Relaxed structures from a DFT study of the aqueous equilibrium [Zr(OH)4(H2O)2] + C2F3O2⁻ + H⁺ ⇌ [Zr(C2F3O2)(OH)3(H2O)2] + H2O; ligand, in any protonation state: trifluoroacetate

They can include metastable forms and fragments. Learned potentials proposed many of the starting structures.

A dissolved species (2 C, 3 F, 7 H, 7 O and 1 Zr atoms, singlet), relaxed in B3LYP-D4 in a continuum of water:
20
pbc="F F F"
Zr -0.5 -0.703 1.214
O -0.612 0.152 -0.847
C -0.102 1.107 -1.498
C -0.483 1.097 -3.011
F -0.1 2.214 -3.64
F -1.81 0.965 -3.178
F 0.109 0.055 -3.631
O 0.648 2 -1.094
O 1.591 -1.307 0.345
O 0.699 1.239 1.471
O -0.983 -2.557 0.67
O 0.05 -1.027 3.103
O -2.307 0.081 1.537
H -0.432 -3.287 0.356
H 2.341 -0.71 0.5
H 1.544 1.217 1.948
H 0.5 -0.447 3.733
H -2.923 0.424 0.875
H 0.857 1.688 0.599
H 1.911 -2.201 0.55

A dissolved species (2 C, 3 F, 9 H, 8 O and 1 Zr atoms, singlet), relaxed in B3LYP-D4 in a continuum of water:
23
pbc="F F F"
Zr -1.111 0.36 0.133
O 1.807 1.007 2.445
C 1.947 0.311 1.44
C 3.363 -0.271 1.131
F 3.324 -1.616 1.054
F 4.266 0.057 2.063
F 3.816 0.185 -0.054
O 1.089 -0.026 0.571
O -2.513 1.69 -0.52
O -0.802 1.731 1.578
O 0.035 1.077 -1.762
O -2.609 -0.696 -1.626
O -0.276 -1.738 -0.821
O -2.095 -0.895 1.351
H 0.003 1.646 2.125
H -2.538 2.582 -0.145
H -2.426 -1.771 1.106
H -0.488 1.298 -2.55
H -3.148 0.041 -1.956
H 0.567 -1.952 -0.388
H -0.846 -2.514 -0.699
H 0.788 0.548 -2.073
H -2.153 -1.053 -2.404

A dissolved species (2 C, 3 F, 7 H, 7 O and 1 Zr atoms, singlet), relaxed in B3LYP-D4 in a continuum of water:
20
pbc="F F F"
Zr -0.476 -1.054 -0.945
O -0.702 0.5 0.623
C -0.029 0.993 1.575
C -0.765 2.162 2.298
F -1.99 1.782 2.703
F -0.922 3.205 1.459
F -0.096 2.598 3.371
O 1.095 0.675 1.969
O 0.45 -2.121 -2.355
O -2.095 -0.482 -1.94
O -1.282 -2.445 0.226
O 0.689 0.775 -1.83
O 1.541 -1.303 0.188
H -0.876 -3.155 0.741
H 2.354 -1.24 -0.339
H 1.34 -2.498 -2.349
H -2.274 0.166 -2.633
H 1.429 0.584 -2.43
H 0.995 1.481 -1.238
H 1.614 -0.626 0.908

A dissolved species (2 C, 3 F, 7 H, 7 O and 1 Zr atoms, singlet), relaxed in B3LYP-D4 in a continuum of water:
20
pbc="F F F"
Zr -0.256 -1.375 -0.532
O 0.132 0.144 1.041
C -0.069 1.378 1.241
C 0.526 1.88 2.592
F 1.851 1.645 2.645
F -0.042 1.232 3.628
F 0.335 3.191 2.776
O -0.657 2.188 0.521
O -0.434 -2.098 -2.383
O -1.951 -1.936 0.343
O 0.977 -2.706 0.269
O -1.364 0.463 -1.43
O 1.595 -0.214 -1.371
H -0.839 -1.702 -3.167
H -2.872 -1.71 0.15
H 1.921 -2.899 0.197
H -1.213 1.264 -0.866
H -1.134 0.712 -2.339
H 1.842 0.641 -0.982
H 1.654 -0.099 -2.334

A dissolved species with 12 outer waters (2 C, 3 F, 31 H, 19 O and 1 Zr atoms, singlet), relaxed in B3LYP-D4 in a continuum of water:
56
pbc="F F F"
Zr -0.704 0.334 -0.651
O -0.107 1.696 -2.304
C 0.538 2.768 -2.472
C 0.855 3.086 -3.965
F 1.169 4.374 -4.151
F -0.179 2.792 -4.768
F 1.909 2.345 -4.366
O 0.967 3.549 -1.615
O 1.478 -0.398 -0.873
O 0.238 2.098 0.543
O -1.108 -1.203 -1.872
O -0.586 -0.61 1.166
O -2.522 1.017 -0.455
H -0.454 -1.737 -2.383
H 2.223 0.141 -0.479
H 0.914 1.804 1.192
H -1.306 -0.466 1.818
H -3.355 0.851 0.05
H 0.635 2.779 -0.053
H 1.55 -1.285 -0.446
O -4.659 0.321 1.097
H -4.8 -0.591 0.744
H -4.048 0.208 1.859
O 3.111 -1.795 2.571
H 3.958 -1.629 2.13
H 2.662 -0.919 2.589
O -1.75 2.765 2.458
H -1.065 2.628 1.77
H -1.298 3.241 3.17
O 0.897 -4.568 -1.133
H 1.689 -5.126 -1.136
H 1.033 -3.925 -0.393
O 3.463 0.913 0.335
H 3.006 0.96 1.196
H 3.544 1.843 0.015
O -2.584 0.213 2.949
H -2.606 -0.01 3.892
H -2.284 1.156 2.896
O -4.961 -2.176 -0.034
H -4.053 -2.547 -0.178
H -5.42 -2.834 0.51
O 0.646 -2.836 -3.234
H 0.803 -3.5 -2.515
H 1.501 -2.396 -3.358
O 1.186 -2.633 0.747
H 1.908 -2.476 1.399
H 0.446 -2.042 1.032
O -2.44 -3.128 -0.494
H -1.956 -3.193 0.343
H -1.958 -2.422 -1.002
O 1.541 0.516 2.436
H 1.285 0.82 3.32
H 0.752 0.027 2.073
O 3.676 3.435 -0.756
H 2.774 3.608 -1.092
H 3.848 4.15 -0.124

A dissolved species with 12 outer waters (2 C, 3 F, 31 H, 19 O and 1 Zr atoms, singlet), relaxed in B3LYP-D4 in a continuum of water:
56
pbc="F F F"
Zr -0.518 -0.033 0.484
O -0.774 1.262 -1.331
C -0.198 2.237 -1.885
C -0.9 2.725 -3.191
F -0.091 3.485 -3.942
F -1.98 3.471 -2.874
F -1.324 1.705 -3.951
O 0.796 2.866 -1.506
O 1.337 -0.615 -0.688
O 0.736 1.769 1.013
O -1.209 -1.779 -0.299
O 0.17 -0.729 2.26
O -2.296 0.679 1.016
H -0.583 -2.515 -0.422
H 2.243 -0.183 -0.589
H 1.451 1.646 1.696
H -0.448 -1.065 2.957
H -2.93 1.219 0.481
H 1.056 2.301 0.254
H 1.479 -1.598 -0.681
O -1.593 -1.723 4.11
H -2.431 -1.461 3.648
H -1.6 -1.231 4.945
O 2.145 -2.562 2.097
H 2.088 -3.156 2.86
H 1.396 -1.91 2.202
O -3.75 -0.91 2.649
H -4.1 -1.632 2.105
H -3.248 -0.33 2.015
O 3.589 3.101 -0.812
H 3.596 3.65 -0.012
H 2.667 3.137 -1.129
O -4.008 2.095 -0.55
H -4.089 1.519 -1.353
H -4.9 2.132 -0.174
O 3.747 0.362 -0.456
H 4.015 0.078 0.447
H 3.751 1.347 -0.467
O 0.599 -0.896 -3.484
H -0.36 -1.062 -3.367
H 0.904 -0.7 -2.577
O -4.137 0.503 -2.77
H -4.971 0.011 -2.797
H -3.431 -0.191 -2.771
O -2.138 -1.381 -2.798
H -1.85 -1.562 -1.861
H -2.47 -2.228 -3.132
O 1.381 -3.282 -0.415
H 1.721 -3.225 0.512
H 2.006 -3.844 -0.897
O 2.203 0.968 3.066
H 1.494 0.286 2.989
H 3.015 0.485 2.795
O 4.179 -0.721 2.049
H 3.554 -1.488 2.094
H 5.012 -1.024 2.439
